Relaxed crystal structures

BeHgGe2As4 (I-4), relaxed in r2SCAN:
{"group": "I-4", "cell": {"a": 5.66, "c": 11.209}, "sites": [["Be", "2a", 0, 0, 0], ["Hg", "2c", 0, 0.5, 0.25], ["Ge", "2b", 0, 0, 0.5], ["Ge", "2d", 0, 0.5, 0.75], ["As", "8g", 0.2248, 0.2496, 0.885]]}

BeCdGe2Sb4 (I-4), relaxed in r2SCAN:
{"group": "I-4", "cell": {"a": 6.108, "c": 12.166}, "sites": [["Be", "2a", 0, 0, 0], ["Cd", "2c", 0, 0.5, 0.25], ["Ge", "2b", 0, 0, 0.5], ["Ge", "2d", 0, 0.5, 0.75], ["Sb", "8g", 0.228, 0.2447, 0.8835]]}

BeZnGe2As4 (I-4), relaxed in r2SCANh:
{"group": "I-4", "cell": {"a": 5.526, "c": 11.009}, "sites": [["Be", "2a", 0, 0, 0], ["Zn", "2c", 0, 0.5, 0.25], ["Ge", "2b", 0, 0, 0.5], ["Ge", "2d", 0, 0.5, 0.75], ["As", "8g", 0.2367, 0.2376, 0.8802]]}
